Relaxed surfaces of HfZn12Sr26O40 (Cm)

Miller indices refer to the conventional cell with roughly a = 18.1 Å, b = 12.9 Å, c = 13.9 Å, beta = 133.3°. A slab's termination, or an adsorbate's site, needn't be the most stable one. Unless it was free, the lattice is the bulk crystal's, which may come from another functional.

A (010) slab (2 Hf, 80 O, 52 Sr and 24 Zn atoms), relaxed in r2SCAN:
158
Lattice="13.2718 0 0 -1.2353 13.7309 0 0 0 26.2014" pbc="T T F"
Sr 1.324 13.125 7.526
O 0.057 0.027 7.723
Sr 5.437 1.569 7.705
O 8.903 11.487 7.704
O 7.891 0.98 7.801
O 2.771 1.91 7.831
Sr 0.358 2.706 7.779
Sr 8.39 3.623 7.825
O 0.379 5.183 7.803
Sr 11.252 5.866 7.821
O 8.491 6.165 7.828
O 11.337 8.355 7.773
O 3.729 12.565 7.783
Sr 10.585 0.358 7.935
O 10.777 2.849 7.938
O 5.612 4.069 7.854
Sr 3.205 4.805 7.931
O 3.224 7.328 7.886
Sr 0.788 8.023 7.917
Sr 8.742 8.911 7.907
O 6.106 9.377 7.86
Sr 11.417 10.96 7.869
Sr 6.507 12.166 7.918
Sr 6.034 6.823 7.952
Sr 3.746 10.056 7.959
O 0.643 10.554 7.971
Hf 0.169 0.034 9.791
O 4.718 0.96 9.819
Zn 8.023 1.131 9.835
O 12.681 1.892 9.828
Zn 3.011 2.057 9.806
Zn 11.006 3.172 9.848
O 2.011 3.883 9.782
Zn 5.82 4.188 9.842
O 10.261 5.025 9.793
Zn 0.59 5.299 9.797
O 4.771 5.932 9.826
Zn 8.677 6.263 9.803
O -0.346 7.085 9.808
O 7.494 7.929 9.826
Zn 11.427 8.393 9.804
Zn 6.258 9.506 9.848
O 10.079 9.824 9.793
Zn 1.063 10.722 9.847
O 5.237 11.248 9.827
O 10.78 12.496 9.813
O 0.715 12.835 9.769
Zn 3.939 12.791 9.81
O 7.41 2.996 9.873
Zn 3.421 7.439 9.858
O 2.479 9.242 9.855
Zn 9.061 11.565 9.859
O 7.944 13.255 9.851
Sr 3.174 4.764 11.741
Sr 0.851 8.003 11.748
Sr 10.631 0.442 11.812
O 2.837 2.014 11.833
O 10.878 3.003 11.832
O 0.472 5.241 11.843
Sr 11.323 5.865 11.773
O 8.568 6.22 11.794
Sr 6.049 6.847 11.758
O 11.403 8.406 11.845
Sr 8.827 8.942 11.753
Sr 3.75 10.074 11.8
O 0.829 10.615 11.782
Sr 11.571 11.044 11.806
Sr 6.544 12.2 11.788
O 0.112 0.015 11.911
Sr 5.557 1.651 11.892
Sr 0.387 2.733 11.87
Sr 8.418 3.71 11.885
O 5.664 4.162 11.896
O 3.332 7.351 11.88
O 6.186 9.454 11.858
O 3.866 12.617 11.913
O 8.011 1.041 11.953
O 8.989 11.504 11.995
Sr 1.476 13.242 11.977
O 2.971 4.638 14.207
Sr 8.73 6.376 14.224
O 0.758 7.907 14.248
O 10.585 0.486 14.322
O 0.168 2.589 14.343
O 11.119 5.751 14.288
O 6.13 6.88 14.291
Sr 11.575 8.516 14.309
Sr 6.405 9.599 14.332
Sr 1.164 10.575 14.316
O 11.682 11.028 14.306
O 5.385 1.541 14.356
Sr 2.809 2.077 14.448
Sr 11.003 3.208 14.402
O 8.083 3.749 14.419
Sr 5.552 4.179 14.395
Sr 0.525 5.335 14.413
Sr 3.377 7.308 14.389
O 8.856 8.879 14.368
O 3.624 9.868 14.369
O 6.49 12.107 14.359
Sr 4.069 12.731 14.429
O 1.314 13.086 14.407
Sr -1.205 13.712 14.443
Sr 8.105 1.138 14.453
Sr 9.192 11.63 14.46
Zn 10.674 0.574 16.344
O 9.733 2.377 16.347
Zn 3.043 4.7 16.342
O 0.156 9.862 16.329
O 6.907 0.22 16.393
O 1.476 1.064 16.376
Zn 5.409 1.528 16.397
Zn 0.24 2.641 16.354
O 4.061 2.958 16.409
Zn 8.316 3.856 16.355
O 12.491 4.383 16.375
O 4.762 5.631 16.389
Zn 11.193 5.926 16.391
O 7.969 5.97 16.432
O 1.926 6.39 16.351
Hf 6.188 6.899 16.41
O 10.736 7.826 16.382
Zn 0.769 7.996 16.367
O 5.428 8.758 16.373
Zn 9.029 8.922 16.395
Zn 3.752 10.038 16.353
O 8.029 10.749 16.419
Zn 11.839 11.053 16.359
O 3.008 11.891 16.409
Zn 6.608 12.165 16.404
O 10.79 12.797 16.376
Zn 1.423 13.128 16.399
Sr 11 3.19 18.243
O 7.897 3.688 18.231
Sr -1.219 13.688 18.25
O 10.478 0.462 18.315
Sr 8.042 1.158 18.284
Sr 2.724 2.045 18.294
O 0.088 2.512 18.342
Sr 5.399 4.094 18.332
Sr 0.489 5.301 18.283
Sr 3.331 7.224 18.267
O 3.523 9.715 18.264
O 11.631 10.934 18.347
Sr 9.224 11.671 18.271
O 5.319 1.489 18.428
O 10.982 5.7 18.419
O 0.637 7.846 18.4
O 8.79 8.776 18.371
Sr 6.376 9.571 18.423
Sr 1.136 10.489 18.376
O 6.397 12.048 18.398
Sr 3.998 12.731 18.38
O 1.237 13.031 18.373
O 2.885 4.622 18.497
O 6.076 6.893 18.479
Sr 11.455 8.435 18.496
Sr 8.578 6.259 18.675

A (10-1) slab (2 Hf, 80 O, 52 Sr and 24 Zn atoms), relaxed in r2SCAN with the first 60 atoms held:
158
Lattice="13.0486 0 0 0 13.2718 0 0 0 28.795" pbc="T T F"
O 2.008 2.823 11.976
Sr 4.584 2.841 12.034
Sr 8.465 2.841 12.034
O 11.041 2.823 11.976
Zn 0 2.933 12.06
O 6.524 9.698 12.163
O 4.503 0.17 12.527
O 8.546 0.17 12.527
Zn 6.524 0.256 12.583
Sr 2.049 0.35 12.682
Sr 10.999 0.35 12.682
O 0 7.108 12.749
O 2.002 10.841 12.922
O 11.047 10.841 12.922
O 6.524 4.205 12.967
Zn 0 10.996 13.106
Sr 4.55 10.957 13.081
Sr 8.499 10.957 13.081
O 4.544 8.167 13.593
O 8.504 8.167 13.593
Sr 1.985 8.369 13.625
Sr 11.063 8.369 13.625
Zn 6.524 8.372 13.678
O 0 1.948 13.816
Sr 4.576 5.614 14.126
Sr 8.473 5.614 14.126
O 2.077 5.666 14.119
O 10.972 5.666 14.119
Zn 0 5.778 14.196
O 6.524 12.416 14.23
O 4.386 2.969 14.565
Zn 6.524 3.041 14.632
O 8.663 2.969 14.565
Sr 1.942 3.169 14.71
Sr 11.106 3.169 14.71
O 0 10.029 14.825
O 2.034 0.449 15.189
O 11.015 0.449 15.189
Sr 4.577 0.497 15.221
Sr 8.472 0.497 15.221
Zn 0 0.581 15.239
O 6.524 7.669 15.59
O 4.411 11.145 15.651
O 8.637 11.145 15.651
O 6.524 4.606 15.755
Zn 6.524 11.239 15.765
Sr 1.937 11.259 15.778
Sr 11.111 11.259 15.778
O 0 4.753 15.872
O 6.524 1.808 16.244
O 2.01 8.554 16.184
O 11.039 8.554 16.184
Zn 0 8.646 16.256
Sr 4.46 8.744 16.295
Sr 8.588 8.744 16.295
Sr 1.944 6.049 16.815
Sr 11.104 6.049 16.815
O 4.437 6.139 16.888
Hf 6.524 6.113 16.871
O 8.612 6.139 16.888
O 1.893 9.8 7.82
O 11.156 9.8 7.82
Zn 0 10.024 7.859
Sr 4.382 10.188 7.891
Sr 8.666 10.188 7.891
O 6.524 4.273 8.346
Sr 2.167 7.48 8.341
Sr 10.881 7.48 8.341
O 4.687 7.837 8.29
O 8.361 7.837 8.29
O 6.524 11.273 8.399
Zn 6.524 7.585 8.491
O 1.984 5.038 8.761
O 11.065 5.038 8.761
O 0 1.511 8.859
Sr 4.473 4.998 8.957
Sr 8.576 4.998 8.957
Zn 0 5.223 8.975
O 0 7.22 9.076
O 0 11.309 9.313
Sr 1.972 2.629 9.449
Sr 11.076 2.629 9.449
Zn 6.524 2.66 9.352
O 4.438 2.508 9.502
O 8.61 2.508 9.502
Hf 0 13.144 9.936
Sr 4.535 0.077 9.994
Sr 8.514 0.077 9.994
O 2.097 13.259 10.166
O 10.951 13.259 10.166
O 6.524 6.896 10.311
Zn 6.524 10.609 10.276
O 4.48 10.654 10.335
O 8.568 10.654 10.335
Sr 2.035 10.619 10.434
Sr 11.014 10.619 10.434
O 0 4.337 10.739
O 6.524 1.336 10.946
Zn 0 7.859 10.894
O 2.055 8.129 10.936
O 10.994 8.129 10.936
Sr 4.581 8.064 11.089
Sr 8.467 8.064 11.089
O 4.391 5.399 11.479
Zn 6.524 5.408 11.474
O 8.657 5.399 11.479
Sr 1.943 5.482 11.569
Sr 11.105 5.482 11.569
O 0 12.652 11.94
O 0 12.754 16.961
Sr 4.663 3.416 17.154
Sr 8.385 3.416 17.154
O 2.127 3.413 17.318
O 10.922 3.413 17.318
Zn 0 3.485 17.319
O 6.524 10.522 17.525
Sr 1.925 0.882 17.77
Sr 11.123 0.882 17.77
O 4.438 0.739 17.957
O 8.61 0.739 17.957
Zn 6.524 1.022 18.021
O 0 7.639 17.987
O 6.524 4.58 18.35
O 2.036 11.375 18.434
O 11.012 11.375 18.434
Sr 4.491 11.494 18.36
Sr 8.557 11.494 18.36
Zn 0 11.553 18.56
O 6.524 7.189 18.676
O 0 2.241 18.771
Zn 6.524 9.042 18.809
Sr 1.987 8.804 18.853
Sr 11.062 8.804 18.853
O 4.384 9.068 18.924
O 8.664 9.068 18.924
O 2.113 6.33 19.284
O 10.935 6.33 19.284
Zn 0 6.286 19.507
Sr 4.514 6.27 19.463
Sr 8.535 6.27 19.463
O 6.524 1.518 19.924
Sr 1.958 3.892 19.877
Sr 11.09 3.892 19.877
Zn 6.524 3.567 19.973
O 4.494 3.798 20.19
O 8.555 3.798 20.19
Zn 0 1.128 20.364
Sr 4.277 1.383 20.434
Sr 8.772 1.383 20.434
O 0 10.812 20.423
O 1.827 0.839 20.538
O 11.222 0.839 20.538
O 0 4.797 20.654
O 4.733 12.219 20.83
O 8.316 12.219 20.83
Sr 2.16 11.789 20.856
Sr 10.889 11.789 20.856
Zn 6.524 12.281 20.903

A (100) slab (2 Hf, 80 O, 52 Sr and 24 Zn atoms), relaxed in r2SCAN with the first 60 atoms held:
158
Lattice="13.0486 0 0 0 13.7863 0 0 0 28.6962" pbc="T T F"
O 4.437 6.225 12.149
Hf 6.524 6.24 12.122
O 8.612 6.225 12.149
Sr 1.944 6.289 12.053
Sr 11.104 6.289 12.053
O 6.524 13.069 12.176
O 2.022 3.734 12.422
O 11.027 3.734 12.422
Zn 0 3.686 12.513
Sr 4.475 3.597 12.616
Sr 8.574 3.597 12.616
O 0 10.433 12.744
O 4.491 1.108 12.939
O 8.558 1.108 12.939
Sr 1.948 1.08 12.99
Sr 11.101 1.08 12.99
Zn 6.524 1.071 13.075
Zn 0 12.243 13.511
O 2.086 12.278 13.488
O 10.963 12.278 13.488
O 0 5.333 13.62
O 6.524 7.654 13.557
Sr 4.578 12.245 13.55
Sr 8.47 12.245 13.55
O 4.544 9.688 13.874
O 8.504 9.688 13.874
Zn 6.524 9.622 14.086
Sr 1.985 9.674 14.078
Sr 11.063 9.674 14.078
O 6.524 2.61 14.309
O 0 0.18 14.387
O 2.01 7.143 14.492
O 11.039 7.143 14.492
Zn 0 7.078 14.589
Sr 4.46 7.048 14.69
Sr 8.588 7.048 14.69
Sr 1.94 4.465 15.039
O 4.516 4.521 15.016
O 8.532 4.521 15.016
Sr 11.108 4.465 15.039
Zn 6.524 4.448 15.133
O 6.524 11.25 15.27
O 2.139 1.955 15.393
O 10.91 1.955 15.393
Zn 0 1.896 15.471
Sr 4.582 1.829 15.605
Sr 8.467 1.829 15.605
O 0 8.628 15.839
Sr 1.954 13.126 15.997
O 4.45 13.092 16
O 8.598 13.092 16
Sr 11.094 13.126 15.997
Zn 6.524 13.018 16.12
O 6.524 6 16.436
O 0 3.658 16.481
O 2.002 10.596 16.477
O 11.047 10.596 16.477
Zn 0 10.427 16.648
Sr 4.55 10.448 16.606
Sr 8.499 10.448 16.606
O 0 12.446 7.196
Zn 0 10.678 7.739
O 0 8.862 7.843
Sr 2.167 13.053 7.796
Sr 10.881 13.053 7.796
O 4.719 13.036 8.022
O 8.329 13.036 8.022
Zn 6.524 13.536 8.097
Sr 4.558 10.711 8.606
Sr 8.49 10.711 8.606
O 2.216 10.86 8.707
O 10.832 10.86 8.707
O 4.583 8.197 8.761
O 8.465 8.197 8.761
Zn 6.524 8.255 8.932
Sr 1.931 8.231 8.961
Sr 11.118 8.231 8.961
O 0 3.672 9.086
Zn 0 5.516 9.522
Sr 4.456 5.699 9.473
Sr 8.592 5.699 9.473
O 6.524 1.053 9.563
O 2.13 5.707 9.586
O 10.919 5.707 9.586
Zn 6.524 2.954 9.974
Sr 2.055 3.164 9.965
Sr 10.994 3.164 9.965
O 4.595 3.271 9.989
O 8.454 3.271 9.989
O 1.849 0.239 10.087
O 11.2 0.239 10.087
O 6.524 9.924 10.109
Zn 0 0.588 10.3
O 6.524 6.864 10.311
Sr 4.523 0.323 10.451
Sr 8.525 0.323 10.451
O 0 7.163 10.695
Sr 1.992 11.437 11.032
Sr 11.056 11.437 11.032
O 4.383 11.517 11.033
O 8.666 11.517 11.033
Zn 6.524 11.55 11.072
Sr 4.545 8.924 11.469
Sr 8.504 8.924 11.469
O 2.113 8.958 11.494
O 10.936 8.958 11.494
Zn 0 8.856 11.562
O 0 1.868 11.738
O 6.524 4.321 11.846
O 0 0.642 17.034
O 6.524 1.001 17.142
Sr 1.905 7.798 17.073
O 4.291 7.832 17.072
Zn 6.524 7.751 17.096
O 8.758 7.832 17.072
Sr 11.144 7.798 17.073
O 2.065 5.257 17.541
O 10.984 5.257 17.541
Zn 0 5.229 17.557
Sr 4.491 5.186 17.557
Sr 8.558 5.186 17.557
Sr 1.85 2.549 18.033
Sr 11.198 2.549 18.033
O 6.524 9.376 17.954
O 4.398 2.635 18.321
O 8.651 2.635 18.321
Zn 6.524 2.505 18.448
O 0 11.583 18.508
Sr 4.592 13.759 18.582
Sr 8.457 13.759 18.582
O 0 6.819 18.669
O 2.083 13.549 18.681
O 10.965 13.549 18.681
Hf 0 13.683 18.781
O 4.618 11.133 19.034
O 8.431 11.133 19.034
Sr 2.236 11.098 19.105
Sr 10.813 11.098 19.105
Zn 6.524 11.466 19.309
Sr 4.693 8.52 19.529
Sr 8.355 8.52 19.529
O 0 1.689 19.615
Zn 0 8.61 19.582
O 1.855 8.729 19.65
O 11.194 8.729 19.65
O 6.524 13.34 19.818
O 4.332 5.82 19.912
O 8.717 5.82 19.912
O 6.524 3.871 19.976
Sr 1.996 6.093 19.958
Sr 11.053 6.093 19.958
Zn 6.524 5.851 20.248
Zn 0 3.328 20.622
Sr 4.224 3.536 20.594
Sr 8.824 3.536 20.594
O 1.794 3.806 20.561
O 11.255 3.806 20.561
O 6.524 7.66 20.642

A (001) slab (2 Hf, 80 O, 52 Sr and 24 Zn atoms), relaxed in r2SCAN with the first 97 atoms held:
158
Lattice="11.2214 0 0 -3.6347 10.6164 0 0 0 36.5796" pbc="T T F"
O 3.238 5.705 12.361
O 1.686 1.255 12.72
Sr 3.327 3.215 12.702
Sr 5.623 6.428 12.702
O 6.945 8.615 12.72
Zn -2.917 10.104 12.715
O 5.96 3.76 13.042
Sr 6.16 1.223 13.406
Sr 8.425 4.392 13.406
O -1.363 6.494 13.391
O 1.001 9.803 13.391
Zn -0.08 8.076 13.457
O 8.621 1.858 13.718
Sr -0.044 2.434 14.22
O 1.428 4.45 14.198
Zn 2.746 6.057 14.227
O 3.839 7.824 14.198
Sr 5.27 9.87 14.22
O -2.819 10.033 14.734
O 4.293 2.466 14.936
O 6.644 5.756 14.936
Sr 3.058 0.333 14.97
Zn 5.549 4.053 14.964
Sr 8.262 7.615 14.97
O -0.217 8.174 15.424
O 6.974 0.407 15.697
Zn 8.296 2.09 15.708
O 9.46 3.887 15.697
Sr -0.144 5.735 15.752
Sr 2.114 8.895 15.752
O 9.823 0.999 16.144
O 2.545 6.2 16.178
Sr 2.687 3.709 16.531
Sr 4.948 6.873 16.531
Hf -3.543 10.551 16.542
O 1.33 1.615 16.55
O 6.49 8.835 16.55
O 5.277 4.248 16.919
Sr 5.472 1.724 17.269
Sr 7.728 4.881 17.269
O -2.041 7.01 17.295
Zn -0.763 8.564 17.322
O 0.294 10.277 17.295
O 7.902 2.372 17.68
Sr -0.721 2.91 17.976
O 0.755 4.927 18.02
O 3.169 8.306 18.02
Sr 4.6 10.356 17.976
Zn 2.07 6.54 18.053
O -3.491 10.514 18.556
O 3.606 2.972 18.831
O 5.943 6.242 18.831
Sr 2.351 0.857 18.899
Zn 4.868 4.54 18.851
Sr 7.538 8.115 18.899
O -0.867 8.639 19.345
O 6.424 0.868 19.558
Zn 7.666 2.541 19.585
O 8.846 4.258 19.558
Sr -0.83 6.182 19.593
Sr 1.469 9.399 19.593
O 1.898 6.663 20.007
O 0.34 2.191 20.247
O 5.624 9.585 20.247
Zn 10.572 0.464 20.345
Sr 1.956 4.182 20.377
Sr 4.264 7.412 20.377
O 4.734 4.636 20.835
O 3.273 0.258 21.13
Sr 4.851 2.172 21.132
Sr 7.103 5.324 21.132
O 8.403 7.436 21.13
Zn -1.47 9.069 21.125
O 7.512 2.651 21.523
Zn 1.334 7.066 21.846
Sr 7.652 0.159 21.875
Sr 9.915 3.325 21.875
O 0.088 5.392 21.856
O 2.514 8.786 21.856
O 10.356 0.619 22.341
Sr 1.519 1.341 22.682
O 2.842 3.528 22.7
Zn 4.201 5.017 22.695
O 5.169 6.785 22.7
Sr 6.81 8.745 22.682
O -1.778 9.29 23.022
O 5.755 1.407 23.371
Zn 7.038 2.99 23.438
O 8.119 4.716 23.371
Sr -1.578 6.753 23.386
Sr 0.687 9.922 23.386
O 0.883 7.388 23.698
Zn 9.864 0.97 24.207
O -0.264 2.738 24.178
Sr 1.166 4.783 24.2
Sr 3.439 7.964 24.2
O 4.911 9.98 24.178
Zn 9.639 1.131 8.325
O -0.517 2.634 8.257
Sr 0.95 4.543 8.278
Sr 3.597 8.246 8.278
O 4.927 10.253 8.257
O 2.251 6.41 8.693
O -0.59 6.025 9.534
O 1.696 9.223 9.534
O 7.077 2.961 9.596
Zn 0.778 7.463 9.575
Sr 6.722 0.698 9.748
Sr 9.104 4.03 9.748
O 9.791 1.022 10.336
Zn 3.249 5.697 10.287
O 2.105 3.993 10.351
O 4.491 7.331 10.351
Sr 0.776 1.829 10.492
Sr 6.108 9.29 10.492
O -2.397 9.732 10.827
Zn 6.275 3.535 11.147
Sr -2.16 7.27 11.129
Sr 0.009 10.305 11.129
O 4.963 1.767 11.297
O 7.522 5.349 11.297
O 0.414 7.723 11.598
Zn 9.048 1.553 11.921
O -0.94 3.325 11.938
Sr 0.566 5.246 11.933
Sr 2.807 8.381 11.933
O 4.136 10.428 11.938
O 4.039 5.133 24.776
Sr 4.111 2.667 24.888
Sr 6.395 5.864 24.888
Zn -2.025 9.466 24.965
O 2.449 0.705 25.069
O 7.713 8.071 25.069
O 6.671 3.252 25.33
O -0.873 5.727 25.529
O 1.886 9.588 25.529
Sr 7.002 0.761 25.589
Sr 9.134 3.745 25.589
Zn 0.558 7.62 25.632
O 9.614 1.148 26.161
Sr 0.811 1.897 26.376
O 1.943 6.63 26.402
O -0.893 8.657 26.359
Sr 6.054 9.235 26.376
O 2.516 3.65 26.625
O 4.949 7.054 26.625
Hf 3.451 5.553 26.698
Sr -2.2 6.91 27.097
Sr 0.336 10.46 27.097
Zn 6.305 3.513 27.274
O 5.209 2.002 27.447
O 7.38 5.039 27.447
O 1.932 0.8 28.413
O 7.456 8.529 28.413
O 4.135 5.064 28.553
Zn -2.705 9.952 28.561
Sr 3.362 2.866 28.728
Sr 5.964 6.508 28.728
